Relaxed point defects in CuAuSc2 (Fm-3m)

Each is one defect in a periodic cell, named by the atoms that it adds and removes. Nearby atoms may have rearranged, and its site needn't be the most stable one. Unless it was free, the lattice is the bulk crystal's, which may come from another functional.

One Au vacancy (Au11Cu12Sc24), relaxed in r2SCAN:
47
Lattice="0 6.6333 -6.6333 0 -6.6333 -6.6333 -9.9499 0 9.9499" pbc="T T T"
Sc -1.677 -1.642 -8.305
Sc -1.639 1.642 -8.278
Cu -3.256 -3.317 -6.621
Au -0.098 -3.317 -6.629
Au -3.358 -0.003 -6.644
Cu -3.303 3.317 -6.638
Sc -1.658 -5.013 -4.975
Sc -5.013 -1.712 -5.006
Sc -1.658 -1.62 -4.975
Sc -4.975 1.648 -4.973
Sc -1.658 1.654 -4.975
Sc -1.658 4.979 -4.975
Au -3.219 -3.317 -3.321
Cu -0.061 -3.317 -3.329
Cu -9.869 -0.001 -3.326
Au -6.633 0 -3.317
Cu -3.397 0.001 -3.308
Cu -6.592 3.317 -3.335
Au -3.319 3.317 -3.314
Cu -0.013 3.317 -3.312
Sc -4.968 -4.967 -1.68
Sc -4.968 -1.667 -1.68
Sc -8.292 -1.648 -1.66
Sc -1.677 1.642 -1.672
Sc -1.639 -1.642 -1.645
Sc -8.254 1.712 -1.627
Sc -5.03 1.703 -1.606
Sc -5.03 4.93 -1.606
Cu -6.633 -6.613 0
Au -6.633 -3.317 0
Au -9.908 0.003 0.01
Cu -6.633 -0.021 0
Au -3.358 0.003 -0.01
Sc -8.236 1.703 1.606
Sc -5.013 1.712 1.627
Sc -8.236 4.93 1.606
Sc -8.298 -4.967 1.68
Sc -8.298 -1.667 1.68
Sc -4.975 -1.648 1.66
Cu -9.869 0.001 3.308
Au -6.633 0 3.317
Cu -3.397 -0.001 3.326
Au -9.947 3.317 3.314
Cu -6.674 3.317 3.335
Sc -8.254 -1.712 5.006
Sc -8.292 1.648 4.973
Au -9.908 -0.003 6.644
